Relaxed structures from a DFT study of a free-standing (112) film of 6 cation layers cut from anatase (I41/amd) TiO2; with 1 × (O replaced by 2 Cl) on each face per 29 Å² cell

They can include metastable forms, forms that only their symmetry keeps from distorting, and reference structures, such as a clean host or a free molecule. Many lattices were held, and may come from another functional. Learned potentials proposed many of the starting structures, and made any amorphous part.

A film (4 Cl, 22 O and 12 Ti atoms), relaxed in r2SCAN+rVV10:
38
Lattice="5.3382 0 0 0 5.4615 0 0 0 29.1" pbc="T T F"
Cl 0.022 2.211 6.997
Cl 2.029 5.329 6.986
O 2.842 2.648 7.972
Ti 1.456 1.724 8.63
Ti 2.716 4.201 8.869
O 2.563 0.561 9.74
O 1.354 3.398 9.736
O 4.173 4.147 9.991
O 5.302 1.391 10.054
Ti 4.006 0.401 10.981
Ti 5.331 3.04 11.118
O 3.952 2.117 11.992
O 5.316 4.818 12.035
O 2.685 0.039 12.434
O 1.32 2.772 12.423
Ti 1.327 4.538 13.347
Ti 2.658 1.744 13.426
O 1.318 0.774 14.351
O 2.639 3.494 14.373
O 4.009 1.479 14.728
O 5.33 4.199 14.749
Ti 3.99 3.23 15.675
Ti 5.321 0.436 15.753
O 5.328 2.201 16.677
O 3.962 4.934 16.666
O 1.331 0.154 17.065
O 2.696 2.855 17.109
Ti 1.316 1.933 17.983
Ti 2.641 4.571 18.12
O 1.345 3.582 19.047
O 2.474 0.825 19.11
O 5.293 1.575 19.364
O 4.084 4.412 19.36
Ti 3.932 0.771 20.231
Ti 5.191 3.248 20.47
O 3.805 2.324 21.129
Cl 1.287 2.761 22.104
Cl 4.621 5.106 22.114

A film (4 Cl, 22 O and 12 Ti atoms), relaxed in r2SCAN+rVV10:
38
Lattice="5.3382 0 0 0 5.4615 0 0 0 29.1" pbc="T T F"
Cl 1.981 2.566 6.988
Cl 3.969 4.921 7.005
O 1.151 5.349 7.972
Ti 2.534 4.423 8.637
Ti 1.274 1.442 8.866
O 2.626 0.636 9.748
O 1.426 3.26 9.738
O 5.147 1.394 9.98
O 4.029 4.098 10.058
Ti 5.323 3.1 10.991
Ti 4 0.292 11.108
O 4.015 2.06 12.037
O 0.045 4.83 11.986
O 2.687 0.007 12.433
O 1.318 2.757 12.43
Ti 2.664 1.764 13.377
Ti 1.335 4.47 13.398
O 1.331 0.741 14.348
O 2.646 3.482 14.38
O 5.315 4.183 14.72
O 4 1.462 14.752
Ti 5.333 0.439 15.723
Ti 4.004 3.195 15.702
O 0.018 2.196 16.666
O 3.987 4.907 16.67
O 1.346 0.143 17.063
O 2.715 2.835 17.114
Ti 1.331 1.911 17.992
Ti 2.653 4.565 18.108
O 1.36 3.566 19.042
O 2.477 0.809 19.12
O 5.294 1.567 19.351
O 4.096 4.405 19.362
Ti 3.942 0.761 20.234
Ti 5.203 3.242 20.463
O 3.821 2.315 21.129
Cl 1.301 2.745 22.094
Cl 4.649 5.099 22.112
